Relaxed point defects in K2SrTh2Mo6O24 (P-1)

Each is one defect in a periodic cell, named by the atoms that it adds and removes. Nearby atoms may have rearranged, and its site needn't be the most stable one. Unless it was free, the lattice is the bulk crystal's, which may come from another functional.

N in place of one O atom (K8Mo24NO95Sr4Th8, charge +1), loosely relaxed in r2SCAN:
140
Lattice="-6.9739 -8.2988 0.0009 -9.0168 8.1812 -0.0089 3.5847 3.6772 -15.159" pbc="T T T"
Mo -0.799 1.077 -15.092
Mo -5.938 1.485 -15.095
Mo -1.865 -2.02 -14.911
Mo -6.797 9.766 -14.925
Mo -9.012 0.714 -14.818
O -9.441 5.1 -14.69
O -7.281 0.142 -14.209
O -6.083 2.968 -14.21
O 1.99 3.118 -14.166
O -1.302 5.54 -14.185
O -8.186 8.603 -14.205
O -1.954 -0.464 -13.977
O -4.736 0.63 -13.955
O -1.289 2.272 -13.953
O -3.07 7.783 -13.981
O -3.036 -2.839 -13.87
O -5.763 -2.122 -13.916
O -9.246 2.146 -13.885
O -4.074 5.352 -13.881
O -6.933 6.154 -13.94
O -5.579 9.021 -13.857
K -3.785 2.99 -12.727
Sr -7.817 4.011 -12.738
Sr 0.156 4.136 -12.699
Th -4.141 -1.053 -12.588
Th -5.028 7.08 -12.627
K -11.893 3.115 -12.401
O -4.967 -2.906 -11.269
O -11.097 0.652 -11.277
O -3.126 0.731 -11.271
O -5.987 5.326 -11.325
O -2.267 -2.01 -11.226
O 1.657 2.312 -11.194
O -3.277 6.24 -11.182
O -6.322 2.271 -11.139
O -9.413 2.827 -11.144
O -1.431 2.879 -11.148
O -8.603 5.733 -11.085
O -6.731 7.801 -11.101
O -7.57 -2.505 -11.007
O -5.727 -0.43 -11.026
O -8.358 0.197 -11.009
O -0.387 0.23 -11.036
Mo -9.731 1.31 -10.368
Mo -1.744 1.368 -10.363
Mo -6.594 0.951 -10.072
Mo -9.987 6.373 -10.078
Mo -7.608 9.16 -10.143
Mo -8.96 -1.866 -10.005
Mo -5.838 -2.253 -9.784
Mo -6.849 5.993 -9.833
O -0.021 1.697 -9.062
O -8.18 7.147 -9.099
O -6.228 -3.766 -8.958
O -7.166 -1.088 -9.044
O -9.801 -0.46 -9
O -1.817 -0.433 -9.019
O -8.021 1.669 -9.019
O -7.263 4.487 -8.996
O -10.155 5.036 -8.926
O -2.161 5.104 -8.866
O -5.473 6.603 -8.907
O -6.382 9.334 -8.863
O -4.457 -1.647 -8.848
O -5.364 1.094 -8.795
O -10.611 2.025 -8.844
O -2.601 2.047 -8.824
K -4.616 3.806 -8.551
K -3.617 -4.424 -8.428
Th -8.916 3.372 -7.6
Th -0.849 3.363 -7.585
Th -11.525 0.164 -7.52
Th -3.516 0.152 -7.513
K -7.779 -0.252 -6.627
K -8.775 7.987 -6.612
O -6.093 -5.76 -6.423
O -7.038 2.451 -6.375
O -7.001 -2.984 -6.288
O -10.233 -1.575 -6.28
O -9.773 1.486 -6.327
O -1.824 1.483 -6.304
O -7.949 5.167 -6.298
O -2.286 -1.516 -6.23
O -6.156 7.268 -6.204
O -5.136 -0.942 -6.115
O -12.338 1.792 -6.146
O -4.396 1.854 -6.127
O -10.608 3.976 -6.15
O -2.599 3.968 -6.136
O -5.224 4.595 -6.104
O -4.285 -3.606 -6.041
Mo -6.567 5.762 -5.358
Mo -5.643 -2.45 -5.294
Mo -3.437 5.379 -5.151
Mo -4.806 -5.52 -5.093
Mo -5.83 2.598 -5.078
Mo -2.455 -2.834 -5.043
Mo -10.686 2.175 -4.793
Mo -2.684 2.197 -4.779
O -5.764 -4.151 -4.069
O -3.832 -2.181 -4.06
O -12.013 3.334 -4.122
O -4.055 3.31 -4.132
O -6.689 3.95 -4.117
O -4.823 6.008 -4.138
O -9.136 -2.744 -3.961
O -10.975 0.651 -4.016
O -3.009 0.686 -3.999
O -6.124 1.262 -4.023
N -14.164 1.417 -3.949
O -9.315 2.835 -3.878
O -10.157 5.546 -3.923
O -7.402 6.4 -3.877
O -6.513 -1.75 -3.824
O -1.327 2.836 -3.837
O -14.37 0.692 -2.939
K -8.512 0.524 -2.551
Th -7.389 -3.621 -2.514
Sr -4.704 -0.393 -2.549
Th -8.301 4.661 -2.492
Sr -12.407 -0.686 -2.403
K -0.896 0.591 -2.205
O -8.407 -1.837 -1.293
O -11.031 1.379 -1.335
O -6.417 -5.509 -1.244
O -5.681 -2.607 -1.17
O -3.237 1.347 -1.17
O -7.612 2.9 -1.215
O -9.393 6.434 -1.217
O -9.286 -4.338 -1.109
O -10.222 4.007 -1.088
O -6.661 5.67 -1.147
O -11.128 -2.063 -0.899
O -3.16 -1.715 -0.94
O -6.33 0.549 -0.912
O -5.113 3.386 -0.874
O -3.929 -4.604 -0.802
Mo -11.297 2.781 -0.377
Mo -3.413 2.794 -0.244
Mo -6.469 2.036 -0.031

N in place of one O atom (K8Mo24NO95Sr4Th8, charge +3, atomic moments summing to 1.5 μB), loosely relaxed in r2SCAN:
140
Lattice="-6.9739 -8.2988 0.0009 -9.0168 8.1812 -0.0089 3.5847 3.6772 -15.159" pbc="T T T"
Mo -0.821 1.039 -15.08
Mo -5.91 1.454 -15.061
Mo -6.828 9.753 -14.952
Mo -1.864 -2.066 -14.919
Mo -8.976 0.68 -14.77
O -9.476 5.015 -14.733
O -7.247 0.113 -14.163
O -6.068 2.942 -14.193
O 1.967 3.096 -14.177
O -1.283 5.511 -14.178
O -8.202 8.575 -14.212
O -1.909 -0.494 -13.991
O -1.307 2.26 -13.973
O -6.951 6.135 -13.953
O -3.054 7.758 -13.952
O -5.752 -2.155 -13.9
O -4.691 0.608 -13.947
O -4.075 5.34 -13.883
O -5.604 8.992 -13.892
O -3.03 -2.841 -13.839
O -9.211 2.109 -13.836
K -3.792 3.002 -12.701
Sr -7.816 4.004 -12.739
Sr 0.175 4.111 -12.684
Th -5.044 7.088 -12.656
Th -4.142 -1.094 -12.573
K -11.804 3.045 -12.557
O -11.101 0.662 -11.275
O -3.129 0.72 -11.277
O -5.989 5.334 -11.32
O -4.977 -2.909 -11.226
O -2.265 -2.015 -11.193
O 1.669 2.319 -11.166
O -3.283 6.26 -11.207
O -6.332 2.274 -11.137
O -9.425 2.842 -11.119
O -1.43 2.875 -11.146
O -8.6 5.74 -11.079
O -6.724 7.814 -11.086
O -7.58 -2.506 -11.01
O -5.739 -0.434 -11.015
O -8.372 0.195 -10.997
O -0.383 0.235 -11.036
Mo -9.745 1.322 -10.357
Mo -1.741 1.355 -10.382
Mo -6.608 0.952 -10.079
Mo -9.975 6.38 -10.063
Mo -7.601 9.167 -10.121
Mo -8.97 -1.855 -10.039
Mo -5.857 -2.24 -9.759
Mo -6.85 6.004 -9.84
O -0.033 1.716 -9.052
O -8.178 7.165 -9.103
O -7.192 -1.089 -9.036
O -9.819 -0.465 -8.998
O -1.817 -0.415 -9.011
O -8.03 1.675 -9.008
O -7.272 4.507 -8.985
O -6.254 -3.755 -8.923
O -10.127 5.055 -8.89
O -2.206 5.105 -8.896
O -5.471 6.61 -8.9
O -4.472 -1.632 -8.829
O -5.384 1.096 -8.791
O -10.618 2.015 -8.818
O -2.63 2.065 -8.844
O -6.379 9.342 -8.832
K -3.571 -4.374 -8.703
K -4.669 3.805 -8.546
Th -0.976 3.401 -7.68
Th -11.513 0.118 -7.554
Th -8.894 3.373 -7.604
Th -3.533 0.189 -7.535
K -8.844 7.921 -6.676
K -7.803 -0.213 -6.648
O -6.097 -5.799 -6.419
O -7.046 2.474 -6.355
O -6.991 -3.02 -6.271
O -10.231 -1.556 -6.268
O -9.825 1.512 -6.297
O -1.815 1.514 -6.334
O -4.324 -3.688 -6.156
O -2.318 -1.525 -6.24
O -2.613 3.989 -6.157
O -7.957 5.192 -6.245
O -6.169 7.31 -6.185
O -5.18 -0.953 -6.128
O -12.447 1.849 -6.148
O -4.401 1.866 -6.127
O -10.61 3.985 -6.117
O -5.235 4.635 -6.088
Mo -4.784 -5.332 -5.355
Mo -6.567 5.804 -5.325
Mo -5.699 -2.395 -5.247
Mo -5.83 2.619 -5.06
Mo -3.44 5.391 -5.142
Mo -2.412 -2.824 -5.038
Mo -10.667 2.208 -4.755
Mo -2.679 2.199 -4.797
O -12.036 3.374 -4.159
O -5.752 -4.216 -4.123
O -3.903 -2.238 -4.14
O -4.038 3.322 -4.141
O -6.685 3.977 -4.096
O -4.812 6.027 -4.122
O -9.129 -2.76 -3.958
O -11.07 0.691 -4.03
O -3 0.681 -4.028
O -6.112 1.279 -4.015
N -14.128 1.401 -3.977
O -1.309 2.822 -3.852
O -10.16 5.64 -3.911
O -6.56 -1.739 -3.817
O -9.315 2.819 -3.816
O -7.372 6.47 -3.825
O -14.042 1.064 -2.821
Th -7.434 -3.667 -2.459
Sr -4.67 -0.401 -2.52
K -8.505 0.511 -2.508
Th -8.253 4.679 -2.434
Sr -12.341 -0.745 -2.321
K -0.855 0.571 -2.257
O -8.401 -1.865 -1.285
O -11.017 1.361 -1.349
O -6.444 -5.551 -1.24
O -5.682 -2.647 -1.193
O -3.205 1.317 -1.164
O -7.588 2.901 -1.201
O -9.398 6.44 -1.228
O -9.264 -4.367 -1.089
O -10.215 3.999 -1.11
O -6.639 5.664 -1.099
O -3.168 -1.773 -0.952
O -11.103 -2.124 -0.866
O -6.316 0.538 -0.909
O -3.93 -4.658 -0.811
O -5.087 3.374 -0.846
Mo -11.286 2.771 -0.4
Mo -3.399 2.755 -0.223
Mo -6.457 2.019 -0.018

N in place of one O atom (K8Mo24NO95Sr4Th8, atomic moments summing to 0.7 μB), loosely relaxed in r2SCAN:
140
Lattice="-6.9739 -8.2988 0.0009 -9.0168 8.1812 -0.0089 3.5847 3.6772 -15.159" pbc="T T T"
Mo -5.981 1.515 -15.115
Mo -6.996 9.755 -15.118
Mo -9.026 0.764 -14.869
Mo -1.025 0.818 -14.849
O -7.311 0.177 -14.252
O -6.109 2.996 -14.224
O 1.89 3.055 -14.219
O -9.232 5.492 -14.235
O -1.237 5.554 -14.237
O -8.325 8.415 -14.249
O -5.723 -2.101 -13.984
O -2.043 -0.421 -13.999
O -4.778 0.656 -13.978
O -6.742 6.138 -13.989
O -3.069 7.818 -14.023
O -5.795 8.897 -13.978
O -2.956 -2.892 -13.85
O -9.283 2.191 -13.931
O -1.277 2.251 -13.916
O -3.977 5.349 -13.87
Th -4.039 -1.096 -12.733
K -11.822 2.929 -12.725
K -3.829 2.991 -12.724
Sr -7.813 4.082 -12.75
Sr 0.184 4.143 -12.745
Th -5.057 7.141 -12.741
O -4.946 -2.884 -11.303
O -11.083 0.677 -11.303
O -3.089 0.741 -11.298
O -5.97 5.36 -11.313
O -2.24 -1.972 -11.189
O -6.323 2.278 -11.192
O 1.679 2.343 -11.177
O -9.41 2.847 -11.162
O -1.417 2.913 -11.157
O -3.257 6.265 -11.196
O -5.69 -0.407 -11.075
O -8.578 5.759 -11.05
O -6.715 7.838 -11.084
O -7.55 -2.483 -11.04
O -8.355 0.206 -11.033
O -0.36 0.274 -11.035
Mo -9.725 1.334 -10.385
Mo -1.727 1.396 -10.385
Mo -6.569 0.945 -10.139
Mo -7.589 9.187 -10.139
Mo -8.942 -1.84 -10.043
Mo -9.966 6.398 -10.047
Mo -5.806 -2.228 -9.832
Mo -6.83 6.017 -9.842
O -7.136 -1.056 -9.084
O -8.165 7.187 -9.095
O -6.212 -3.73 -8.97
O -9.792 -0.446 -9.008
O -1.8 -0.384 -9.01
O -8.004 1.686 -9.049
O -0.013 1.748 -9.046
O -7.242 4.515 -8.985
O -4.432 -1.617 -8.881
O -10.601 2.036 -8.852
O -10.132 5.06 -8.891
O -2.132 5.122 -8.887
O -5.46 6.633 -8.895
O -5.35 1.135 -8.841
O -2.607 2.098 -8.845
O -6.374 9.369 -8.838
K -3.584 -4.415 -8.526
K -4.615 3.853 -8.522
Th -3.534 0.23 -7.563
Th -8.865 3.347 -7.626
Th -0.892 3.408 -7.623
Th -11.525 0.157 -7.543
K -7.817 -0.261 -6.673
K -8.802 7.972 -6.671
O -6.054 -5.838 -6.332
O -6.945 -3.059 -6.299
O -10.274 -1.557 -6.278
O -2.237 -1.449 -6.284
O -9.814 1.485 -6.343
O -1.81 1.53 -6.331
O -7.051 2.435 -6.348
O -7.969 5.172 -6.29
O -5.194 -0.918 -6.207
O -10.594 3.983 -6.166
O -2.611 4.012 -6.163
O -6.185 7.286 -6.195
O -12.397 1.809 -6.125
O -4.399 1.879 -6.133
O -5.264 4.617 -6.087
N -4.222 -3.668 -5.949
Mo -5.618 -2.395 -5.321
Mo -6.599 5.787 -5.337
Mo -2.399 -2.802 -5.159
Mo -3.467 5.403 -5.126
Mo -4.844 -5.628 -5.032
Mo -5.84 2.618 -5.042
Mo -10.692 2.156 -4.777
Mo -2.689 2.218 -4.79
O -3.85 -2.217 -4.155
O -5.739 -4.3 -4.076
O -12.04 3.251 -4.106
O -4.056 3.346 -4.142
O -6.717 3.963 -4.098
O -4.859 6.04 -4.126
O -9.151 -2.71 -3.971
O -10.958 0.627 -4.016
O -3.002 0.7 -4.02
O -14.04 1.213 -3.961
O -6.086 1.279 -3.997
O -9.317 2.822 -3.885
O -1.338 2.873 -3.864
O -10.181 5.538 -3.94
O -7.466 6.441 -3.87
O -6.444 -1.784 -3.812
K -8.574 0.561 -2.463
K -0.578 0.621 -2.453
Th -7.356 -3.591 -2.422
Sr -12.598 -0.568 -2.436
Sr -4.59 -0.534 -2.416
Th -8.381 4.652 -2.445
O -8.434 -1.792 -1.299
O -9.449 6.448 -1.3
O -6.622 -5.344 -1.172
O -9.351 -4.261 -1.153
O -5.668 -2.586 -1.167
O -11.131 1.309 -1.248
O -3.133 1.364 -1.244
O -7.641 2.897 -1.195
O -10.366 3.979 -1.154
O -6.691 5.657 -1.193
O -4.087 -4.861 -0.909
O -11.177 -1.991 -0.935
O -3.176 -1.938 -0.926
O -14.305 0.496 -0.935
O -6.299 0.561 -0.948
O -5.107 3.378 -0.926
Mo -11.386 2.738 -0.311
Mo -3.393 2.793 -0.308
Mo -6.436 2.043 -0.06
Mo -5.415 -6.202 -0.041

N in place of one O atom (K8Mo24NO95Sr4Th8, charge +2, atomic moments summing to 0.8 μB), loosely relaxed in r2SCAN:
140
Lattice="-6.9739 -8.2988 0.0009 -9.0168 8.1812 -0.0089 3.5847 3.6772 -15.159" pbc="T T T"
Mo -0.811 1.066 -15.085
Mo -5.927 1.474 -15.082
Mo -1.859 -2.032 -14.908
Mo -6.811 9.761 -14.938
Mo -9.002 0.705 -14.805
O -9.456 5.069 -14.702
O -7.268 0.132 -14.195
O -6.08 2.961 -14.209
O 1.982 3.115 -14.181
O -1.303 5.54 -14.179
O -8.197 8.597 -14.209
O -1.936 -0.463 -13.984
O -4.718 0.625 -13.956
O -1.295 2.279 -13.966
O -3.068 7.779 -13.97
O -3.033 -2.828 -13.852
O -5.761 -2.13 -13.912
O -9.228 2.136 -13.873
O -4.079 5.351 -13.883
O -6.941 6.147 -13.946
O -5.592 9.012 -13.87
K -3.792 2.999 -12.713
Sr -7.814 4.008 -12.736
Sr 0.159 4.132 -12.697
Th -4.143 -1.058 -12.576
Th -5.034 7.087 -12.637
K -11.877 3.092 -12.44
O -4.972 -2.905 -11.257
O -11.098 0.654 -11.271
O -3.131 0.735 -11.262
O -5.986 5.331 -11.323
O -2.268 -2.001 -11.211
O 1.657 2.319 -11.192
O -3.276 6.247 -11.182
O -6.326 2.271 -11.141
O -9.417 2.83 -11.14
O -1.433 2.885 -11.147
O -8.604 5.737 -11.084
O -6.73 7.811 -11.099
O -7.571 -2.503 -11.002
O -5.733 -0.432 -11.021
O -8.362 0.194 -11.001
O -0.387 0.243 -11.039
Mo -9.734 1.315 -10.364
Mo -1.741 1.37 -10.371
Mo -6.597 0.954 -10.074
Mo -9.982 6.379 -10.072
Mo -7.604 9.168 -10.142
Mo -8.962 -1.859 -10.01
Mo -5.842 -2.25 -9.775
Mo -6.849 6 -9.839
O -0.022 1.715 -9.054
O -8.181 7.161 -9.11
O -7.17 -1.087 -9.037
O -9.803 -0.461 -8.993
O -1.811 -0.419 -9.011
O -8.021 1.675 -9.017
O -7.267 4.5 -8.992
O -6.231 -3.764 -8.941
O -10.144 5.047 -8.912
O -2.165 5.101 -8.867
O -5.478 6.614 -8.904
O -6.38 9.347 -8.86
O -4.458 -1.638 -8.848
O -5.365 1.099 -8.796
O -10.606 2.026 -8.834
O -2.605 2.066 -8.824
K -4.636 3.813 -8.552
K -3.591 -4.398 -8.481
Th -8.902 3.378 -7.603
Th -0.904 3.385 -7.635
Th -11.53 0.159 -7.535
Th -3.521 0.169 -7.527
K -8.827 7.914 -6.67
K -7.785 -0.247 -6.629
O -6.005 -5.816 -6.408
O -7.03 2.459 -6.374
O -6.985 -3.035 -6.284
O -10.234 -1.565 -6.273
O -9.773 1.493 -6.318
O -1.79 1.508 -6.315
O -7.947 5.178 -6.278
O -2.304 -1.512 -6.233
O -12.339 1.823 -6.164
O -2.598 3.979 -6.15
O -6.17 7.293 -6.189
O -5.15 -0.963 -6.137
O -4.385 1.858 -6.129
O -10.606 3.988 -6.139
O -5.226 4.615 -6.1
O -4.297 -3.661 -6.049
Mo -5.654 -2.439 -5.28
Mo -6.563 5.782 -5.345
Mo -3.434 5.384 -5.151
Mo -4.794 -5.463 -5.147
Mo -2.451 -2.833 -5.052
Mo -5.824 2.608 -5.074
Mo -10.68 2.168 -4.795
Mo -2.672 2.2 -4.787
O -5.752 -4.172 -4.069
O -3.867 -2.198 -4.089
O -12.043 3.32 -4.135
O -4.04 3.317 -4.14
O -6.685 3.956 -4.111
O -4.818 6.012 -4.133
O -9.131 -2.751 -3.963
O -11.001 0.65 -4.026
O -3.001 0.686 -4.016
O -6.112 1.267 -4.027
N -14.162 1.397 -3.943
O -9.331 2.837 -3.865
O -10.176 5.568 -3.919
O -7.39 6.428 -3.854
O -6.531 -1.752 -3.836
O -1.313 2.829 -3.836
O -14.349 0.75 -2.916
Th -7.407 -3.635 -2.489
Sr -4.696 -0.396 -2.542
K -8.507 0.528 -2.536
Th -8.293 4.666 -2.477
Sr -12.364 -0.722 -2.374
K -0.938 0.584 -2.172
O -8.408 -1.846 -1.295
O -11.034 1.368 -1.346
O -6.414 -5.542 -1.245
O -5.685 -2.62 -1.18
O -3.252 1.341 -1.164
O -7.607 2.906 -1.212
O -9.396 6.431 -1.225
O -9.274 -4.353 -1.106
O -10.221 4 -1.098
O -6.655 5.672 -1.133
O -11.117 -2.091 -0.892
O -3.163 -1.736 -0.948
O -6.327 0.551 -0.913
O -5.11 3.389 -0.864
O -3.928 -4.627 -0.809
Mo -11.294 2.774 -0.388
Mo -3.415 2.788 -0.234
Mo -6.468 2.034 -0.027

N in place of one O atom (K16Mo48NO191Sr8Th16, charge -1), loosely relaxed in r2SCAN:
280
Lattice="4.6062 -4.5628 -15.1541 2.0429 -16.48 0.0098 -14.9692 -8.3576 -0.0031" pbc="T T T"
Mo -2.915 -23.196 -15.107
Mo -3.928 -14.961 -15.104
Mo 4.06 -14.904 -15.108
Mo 3.053 -6.665 -15.12
Mo -5.96 -23.948 -14.859
Mo 1.012 -15.659 -14.861
Mo 0.003 -7.416 -14.863
Mo -6.976 -15.711 -14.85
O -4.245 -24.535 -14.24
O -3.049 -21.718 -14.211
O -6.166 -19.208 -14.211
O 1.828 -19.162 -14.225
O -5.259 -16.295 -14.233
O 2.73 -16.242 -14.243
O -4.06 -13.478 -14.215
O 3.925 -13.424 -14.215
O -7.188 -10.972 -14.227
O 0.803 -10.918 -14.224
O 1.714 -8.001 -14.246
O 2.913 -5.182 -14.233
O -6.976 -25.191 -14.01
O -1.714 -24.056 -13.966
O -3.677 -18.576 -13.964
O 4.318 -18.517 -13.972
O -7.996 -16.946 -13.996
O -0.002 -16.9 -14.008
O -2.728 -15.817 -13.96
O 5.262 -15.76 -13.968
O -4.7 -10.329 -13.976
O 3.297 -10.278 -13.973
O -1.022 -8.651 -14.013
O 4.245 -7.518 -13.969
O -7.885 -27.662 -13.851
O -6.216 -22.522 -13.917
O 1.792 -22.464 -13.92
O -0.912 -19.367 -13.858
O -7.23 -14.278 -13.917
O 0.757 -14.228 -13.924
O -1.936 -11.12 -13.859
O -8.908 -19.417 -13.838
Th -8.966 -25.867 -12.724
K -8.768 -21.782 -12.708
K -0.768 -21.724 -12.707
Sr -4.753 -20.631 -12.731
Sr 3.252 -20.579 -12.735
Th -9.993 -17.628 -12.723
Th -1.992 -17.573 -12.721
K -9.792 -13.54 -12.704
K -1.791 -13.477 -12.702
Sr -5.768 -12.391 -12.74
Sr 2.224 -12.332 -12.736
Th -3.012 -9.325 -12.728
O -8.02 -24.037 -11.286
O -2.901 -19.361 -11.292
O 5.097 -19.296 -11.301
O -9.037 -15.798 -11.288
O -1.044 -15.739 -11.286
O -3.924 -11.116 -11.301
O 4.072 -11.061 -11.293
O -2.068 -7.501 -11.292
O -7.165 -26.742 -11.189
O -3.248 -22.433 -11.162
O 1.639 -21.808 -11.155
O -8.185 -18.505 -11.184
O -0.192 -18.45 -11.183
O -4.263 -14.195 -11.165
O 3.728 -14.133 -11.163
O -7.369 -13.626 -11.155
O -1.214 -10.21 -11.19
O 2.707 -5.9 -11.183
O -6.356 -21.863 -11.143
O -3.647 -16.884 -11.062
O 4.348 -16.819 -11.068
O 0.621 -13.566 -11.148
O -4.673 -8.639 -11.072
O 3.318 -8.593 -11.072
O -5.292 -24.498 -11.018
O -5.504 -18.953 -11.03
O 2.492 -18.895 -11.038
O -6.307 -16.263 -11.022
O 1.685 -16.199 -11.024
O -6.528 -10.711 -11.042
O 1.465 -10.658 -11.035
O 0.656 -7.972 -11.029
Mo -6.665 -23.377 -10.363
Mo -7.679 -15.136 -10.372
Mo 0.315 -15.081 -10.37
Mo -0.708 -6.836 -10.374
Mo -3.505 -23.77 -10.115
Mo -4.524 -15.531 -10.117
Mo 3.474 -15.473 -10.117
Mo 2.447 -7.233 -10.128
Mo -6.898 -18.312 -10.029
Mo 1.102 -18.262 -10.03
Mo -7.922 -10.074 -10.04
Mo 0.076 -10.018 -10.035
Mo -3.764 -18.704 -9.823
Mo 4.233 -18.644 -9.828
Mo -4.79 -10.463 -9.831
Mo 3.209 -10.4 -9.823
O -5.094 -17.532 -9.069
O 2.9 -17.471 -9.078
O -6.122 -9.29 -9.08
O 1.873 -9.234 -9.071
O 1.008 -6.492 -9.062
O -6.729 -25.163 -8.996
O -4.945 -23.026 -9.033
O -4.174 -20.203 -8.963
O -7.739 -16.92 -8.998
O 0.249 -16.863 -8.998
O -5.961 -14.786 -9.039
O 2.032 -14.729 -9.036
O -5.203 -11.96 -8.972
O 2.795 -11.904 -8.965
O -0.776 -8.63 -9
O 1.782 -3.664 -8.985
O -9.365 -26.385 -8.881
O -7.063 -19.654 -8.876
O 0.941 -19.593 -8.879
O -10.388 -18.148 -8.881
O -2.389 -18.089 -8.876
O -8.09 -11.415 -8.892
O -0.091 -11.36 -8.883
O -3.417 -9.847 -8.882
O -10.284 -23.654 -8.819
O -7.539 -22.684 -8.827
O -11.305 -15.417 -8.837
O -3.308 -15.357 -8.816
O -8.557 -14.439 -8.841
O -0.563 -14.385 -8.832
O -4.333 -7.113 -8.823
O -1.579 -6.151 -8.838
K -9.547 -20.936 -8.507
K -1.533 -20.874 -8.5
K -10.581 -12.715 -8.478
K -2.575 -12.64 -8.509
Th -5.818 -21.362 -7.608
Th -6.85 -13.126 -7.6
Th 1.161 -13.065 -7.616
Th 0.191 -4.842 -7.574
Th -8.465 -24.582 -7.52
Th -9.479 -16.31 -7.522
Th -1.48 -16.272 -7.541
Th -2.5 -8.025 -7.546
K -6.765 -8.511 -6.65
K -5.749 -16.753 -6.642
K 2.251 -16.699 -6.644
K 1.259 -8.411 -6.603
O 1.912 -5.729 -6.404
O -6.733 -23.243 -6.312
O -3.998 -22.272 -6.331
O -4.91 -19.539 -6.272
O -8.23 -18.038 -6.26
O -0.239 -17.98 -6.269
O -7.739 -15.001 -6.328
O 0.241 -14.951 -6.318
O -5 -14.035 -6.34
O 2.986 -13.985 -6.331
O -5.92 -11.302 -6.278
O 2.063 -11.261 -6.275
O -9.231 -9.758 -6.258
O -1.252 -9.737 -6.27
O -0.81 -6.724 -6.314
O 1.029 -2.951 -6.293
O -10.091 -25.689 -6.163
O -11.112 -17.515 -6.189
O -3.121 -17.427 -6.184
O -8.567 -12.503 -6.171
O -0.571 -12.472 -6.154
O -4.137 -9.189 -6.185
O -9.323 -22.895 -6.113
O -7.542 -20.765 -6.147
O -10.192 -20.172 -6.073
O -2.208 -20.1 -6.078
O -10.312 -14.707 -6.13
O -2.351 -14.606 -6.115
O -3.216 -11.861 -6.079
O -11.192 -11.803 -6.112
O -3.394 -6.366 -6.12
O -1.599 -4.234 -6.149
Mo -11.533 -19.005 -5.327
Mo -3.534 -18.927 -5.325
Mo -12.556 -10.74 -5.334
Mo -4.551 -10.688 -5.326
Mo -8.4 -19.376 -5.108
Mo -0.401 -19.321 -5.116
Mo -9.426 -11.114 -5.121
Mo -1.421 -11.077 -5.121
Mo -10.766 -22.163 -5.035
Mo -11.821 -13.962 -5.02
Mo -3.793 -13.86 -5.034
Mo -4.827 -5.619 -5.037
Mo -7.608 -22.549 -4.776
Mo -8.66 -14.312 -4.791
Mo -0.637 -14.258 -4.782
Mo -1.678 -6.022 -4.781
O -8.98 -21.428 -4.122
O -11.644 -20.818 -4.084
O -3.659 -20.746 -4.084
O -9.793 -18.742 -4.112
O -1.798 -18.682 -4.116
O -10.002 -13.181 -4.146
O -2.006 -13.133 -4.129
O -12.706 -12.508 -4.113
O -4.668 -12.51 -4.089
O -10.794 -10.475 -4.1
O -2.811 -10.44 -4.116
O -3.05 -4.89 -4.135
O -11.018 -23.496 -3.982
O -7.11 -19.185 -3.955
O -8.918 -15.827 -3.994
O -0.945 -15.772 -4.005
N -12.115 -15.269 -4.016
O -4.051 -15.198 -3.989
O -8.126 -10.948 -3.964
O -0.134 -10.891 -3.963
O -9.96 -7.581 -4.005
O -1.991 -7.534 -4.001
O -5.091 -6.958 -3.992
O -1.159 -2.644 -3.969
O -6.25 -21.89 -3.857
O -12.404 -18.355 -3.862
O -4.4 -18.27 -3.856
O -7.284 -13.638 -3.888
O 0.722 -13.598 -3.865
O -13.412 -10.056 -3.853
O -5.418 -10.034 -3.86
O -0.329 -5.357 -3.862
K -6.536 -15.904 -2.464
K 1.483 -15.866 -2.463
K -7.55 -7.675 -2.455
K 0.465 -7.617 -2.473
Th 0.685 -3.525 -2.469
Th -5.306 -20.057 -2.423
Sr -10.577 -17.026 -2.444
Sr -2.549 -17.002 -2.417
Th -6.348 -11.831 -2.446
Th 1.666 -11.765 -2.428
Sr -11.569 -8.815 -2.423
Sr -3.578 -8.761 -2.415
O -6.39 -18.26 -1.295
O -7.405 -10.03 -1.296
O 0.583 -9.971 -1.298
O -0.425 -1.735 -1.307
O -12.566 -21.876 -1.185
O -11.621 -19.112 -1.185
O -3.618 -19.055 -1.182
O -9.088 -15.165 -1.228
O -1.086 -15.108 -1.237
O -13.583 -13.634 -1.175
O -5.593 -13.577 -1.19
O -12.631 -10.872 -1.178
O -4.648 -10.825 -1.187
O -10.103 -6.921 -1.239
O -2.112 -6.868 -1.238
O -6.612 -5.331 -1.191
O -1.341 -4.201 -1.153
O -7.3 -20.732 -1.145
O -8.321 -12.497 -1.14
O -0.327 -12.44 -1.149
O -11.229 -24.211 -0.93
O -10.034 -21.392 -0.916
O -9.133 -18.465 -0.932
O -1.126 -18.421 -0.934
O -12.257 -15.98 -0.903
O -4.257 -15.913 -0.942
O -11.055 -13.15 -0.908
O -3.06 -13.097 -0.919
O -10.144 -10.23 -0.927
O -2.157 -10.177 -0.935
O -5.28 -7.67 -0.941
O -4.079 -4.854 -0.92
Mo -8.318 -21.971 -0.295
Mo -9.343 -13.737 -0.292
Mo -1.345 -13.68 -0.299
Mo -2.359 -5.435 -0.307
Mo -4.393 -14.432 -0.052
Mo -5.41 -6.189 -0.05
Mo -11.364 -22.728 -0.044
Mo -12.391 -14.487 -0.038
